Relaxed structures from a DFT study of a free-standing 0.47 nm thick (10-10) film of Ru (P63/mmc); 4 atomic layers, both faces Ru-terminated and cut 0.78 Å above the next layer

They can include metastable forms, forms that only their symmetry keeps from distorting, and reference structures, such as a clean host or a free molecule. Many lattices were held, and may come from another functional.

A film (4 Ru atoms), relaxed in PBEsol:
4
Lattice="2.7087 0 0 0 4.2646 0 0 0 18.1" pbc="T T F"
Ru 0 1.066 7.652
Ru 1.354 3.198 8.279
Ru 1.354 1.066 9.821
Ru 0 3.198 10.448

A film (4 Ru atoms), relaxed in r2SCAN:
4
Lattice="2.7087 0 0 0 4.2646 0 0 0 18.1" pbc="T T F"
Ru 0 1.066 7.642
Ru 1.354 3.198 8.265
Ru 1.354 1.066 9.835
Ru 0 3.198 10.458
